Relaxed structures from a DFT study of interstitial Zr in Si (Fd-3m)

They can include metastable forms, forms that only their symmetry keeps from distorting, and reference structures, such as a clean host or a free molecule. Many lattices were held, and may come from another functional. Learned potentials proposed many of the starting structures, and made any amorphous part.

A supercell with the defect (216 Si and 1 Zr atoms, charge +1, net moment 1 μB), relaxed in HSE06:
217
Lattice="16.3327 0 0 0 0 16.3327 0 -16.3327 0" pbc="T T T"
Si 6.122 -15.652 0.68
Si 0.702 -15.635 0.7
Si 3.409 -12.923 0.683
Si 8.824 -12.908 0.664
Si 14.308 -12.908 0.7
Si 0.686 -10.202 0.683
Si 6.12 -10.204 0.68
Si 11.569 -10.205 0.681
Si 3.408 -7.491 0.679
Si 8.84 -7.492 0.683
Si 14.292 -7.49 0.681
Si 0.703 -4.787 0.665
Si 6.119 -4.769 0.683
Si 11.554 -4.782 0.696
Si 8.829 -2.056 0.695
Si 3.406 -2.042 0.681
Si 11.476 -15.555 0.775
Si 14.39 -2.137 0.777
Si 4.765 -14.29 2.043
Si 15.657 -14.285 2.048
Si 2.043 -11.566 2.043
Si 7.475 -11.559 2.046
Si 12.931 -11.556 2.047
Si 4.763 -8.847 2.044
Si 10.206 -8.849 2.044
Si 15.654 -8.846 2.044
Si 2.052 -6.136 2.046
Si 7.484 -6.126 2.043
Si 12.929 -6.138 2.046
Si 4.762 -3.405 2.044
Si 10.205 -3.405 2.045
Si 2.055 -0.68 2.048
Si 7.473 -0.683 2.045
Si 10.133 -14.22 2.115
Si 15.723 -3.477 2.116
Si 12.936 -0.679 2.13
Si 3.41 -15.65 3.411
Si 8.823 -15.669 3.427
Si 14.311 -15.633 3.426
Si 0.685 -12.926 3.408
Si 6.123 -12.929 3.404
Si 11.584 -12.909 3.425
Si 3.404 -10.207 3.404
Si 8.845 -10.207 3.404
Si 14.294 -10.202 3.409
Si 0.681 -7.489 3.404
Si 6.124 -7.487 3.404
Si 11.566 -7.493 3.409
Si 3.405 -4.765 3.404
Si 8.844 -4.766 3.405
Si 14.274 -4.788 3.428
Si 11.555 -2.056 3.423
Si 0.702 -2.026 3.426
Si 6.119 -2.045 3.408
Si 2.044 -14.29 4.767
Si 7.474 -14.288 4.775
Si 12.932 -14.286 4.778
Si 4.764 -11.568 4.766
Si 10.204 -11.56 4.774
Si 15.653 -11.567 4.767
Si 2.043 -8.848 4.765
Si 7.484 -8.848 4.766
Si 12.93 -8.848 4.769
Si 4.764 -6.127 4.765
Si 10.207 -6.126 4.766
Si 15.656 -6.137 4.776
Si 2.051 -3.407 4.774
Si 7.484 -3.404 4.765
Si 12.928 -3.407 4.778
Si 4.765 -0.682 4.769
Si 10.204 -0.682 4.777
Si 15.658 -0.679 4.779
Si 6.119 -15.653 6.13
Si 11.569 -15.652 6.129
Si 0.687 -15.65 6.131
Si 3.404 -12.929 6.126
Si 8.845 -12.929 6.127
Si 14.294 -12.924 6.131
Si 0.683 -10.208 6.126
Si 6.124 -10.208 6.125
Si 11.569 -10.204 6.129
Si 3.403 -7.487 6.125
Si 8.845 -7.487 6.125
Si 14.29 -7.491 6.131
Si 0.681 -4.765 6.127
Si 6.124 -4.766 6.125
Si 11.566 -4.77 6.131
Si 3.406 -2.041 6.129
Si 8.842 -2.045 6.13
Si 14.292 -2.042 6.129
Si 4.763 -14.289 7.487
Si 10.206 -14.29 7.484
Si 15.654 -14.29 7.487
Si 2.043 -11.568 7.486
Si 7.484 -11.568 7.486
Si 12.93 -11.564 7.485
Si 4.764 -8.848 7.486
Si 10.205 -8.847 7.486
Si 15.655 -8.848 7.487
Si 2.043 -6.127 7.486
Si 7.484 -6.127 7.485
Si 12.929 -6.13 7.486
Si 4.763 -3.406 7.486
Si 10.206 -3.405 7.487
Si 15.654 -3.406 7.486
Si 2.046 -0.681 7.487
Si 7.481 -0.682 7.485
Si 12.93 -0.681 7.486
Si 3.407 -15.654 8.843
Si 14.291 -15.652 8.843
Si 8.839 -15.65 8.84
Si 0.681 -12.929 8.844
Si 6.124 -12.929 8.846
Si 11.566 -12.923 8.84
Si 3.403 -10.208 8.846
Si 8.845 -10.207 8.846
Si 14.29 -10.204 8.844
Si 0.682 -7.487 8.847
Si 6.124 -7.487 8.846
Si 11.57 -7.492 8.842
Si 3.403 -4.766 8.847
Si 8.845 -4.765 8.844
Si 14.293 -4.771 8.841
Si 0.686 -2.045 8.841
Si 6.119 -2.041 8.843
Si 11.568 -2.043 8.843
Si 2.052 -14.287 10.197
Si 7.483 -14.29 10.206
Si 12.928 -14.287 10.194
Si 4.764 -11.568 10.207
Si 10.207 -11.566 10.206
Si 15.656 -11.559 10.198
Si 2.043 -8.848 10.207
Si 7.484 -8.848 10.206
Si 12.93 -8.847 10.204
Si 4.763 -6.127 10.207
Si 10.203 -6.136 10.197
Si 15.652 -6.127 10.206
Si 2.043 -3.403 10.206
Si 7.474 -3.407 10.197
Si 12.931 -3.409 10.194
Si 4.763 -0.68 10.204
Si 10.202 -0.679 10.194
Si 15.656 -0.683 10.194
Si 0.702 -15.669 11.546
Si 11.55 -15.635 11.547
Si 14.274 -12.907 11.546
Si 11.583 -4.787 11.546
Si 14.309 -2.061 11.547
Si 8.823 -2.026 11.546
Si 6.118 -15.649 11.563
Si 3.405 -12.929 11.568
Si 8.842 -12.925 11.564
Si 0.681 -10.207 11.568
Si 6.124 -10.208 11.567
Si 11.566 -10.202 11.563
Si 3.403 -7.487 11.568
Si 8.845 -7.489 11.568
Si 14.294 -7.492 11.563
Si 0.686 -4.769 11.564
Si 6.122 -4.765 11.568
Si 3.408 -2.044 11.563
Si 12.926 -0.684 12.84
Si 4.762 -14.289 12.928
Si 10.203 -14.285 12.924
Si 15.722 -14.221 12.86
Si 2.051 -11.56 12.926
Si 7.483 -11.567 12.929
Si 12.928 -11.555 12.926
Si 4.762 -8.848 12.927
Si 10.206 -8.846 12.928
Si 15.654 -8.848 12.928
Si 2.043 -6.127 12.93
Si 7.473 -6.137 12.926
Si 12.931 -6.139 12.924
Si 10.133 -3.477 12.859
Si 4.764 -3.405 12.928
Si 15.659 -3.409 12.923
Si 2.055 -0.682 12.926
Si 7.471 -0.679 12.925
Si 14.383 -15.561 14.196
Si 11.477 -2.135 14.191
Si 3.406 -15.652 14.291
Si 8.826 -15.634 14.271
Si 0.701 -12.908 14.308
Si 6.119 -12.925 14.288
Si 11.552 -12.909 14.274
Si 3.405 -10.204 14.292
Si 8.841 -10.202 14.288
Si 14.291 -10.205 14.291
Si 0.686 -7.492 14.288
Si 6.119 -7.491 14.293
Si 11.569 -7.49 14.29
Si 3.408 -4.77 14.289
Si 8.821 -4.788 14.308
Si 14.309 -4.785 14.271
Si 0.701 -2.059 14.274
Si 6.121 -2.042 14.29
Si 7.473 -14.287 15.649
Si 12.932 -3.487 15.649
Si 10.124 -0.68 15.646
Si 2.054 -14.287 15.654
Si 12.93 -14.202 15.653
Si 4.764 -11.565 15.652
Si 10.203 -11.556 15.65
Si 15.656 -11.555 15.655
Si 2.045 -8.847 15.653
Si 7.481 -8.848 15.652
Si 12.93 -8.847 15.652
Si 4.763 -6.129 15.653
Si 10.204 -6.138 15.654
Si 15.656 -6.138 15.65
Si 2.055 -3.408 15.651
Si 7.472 -3.406 15.654
Si 4.764 -0.681 15.652
Zr 12.933 -0.677 15.654
Si 15.741 -0.682 15.655
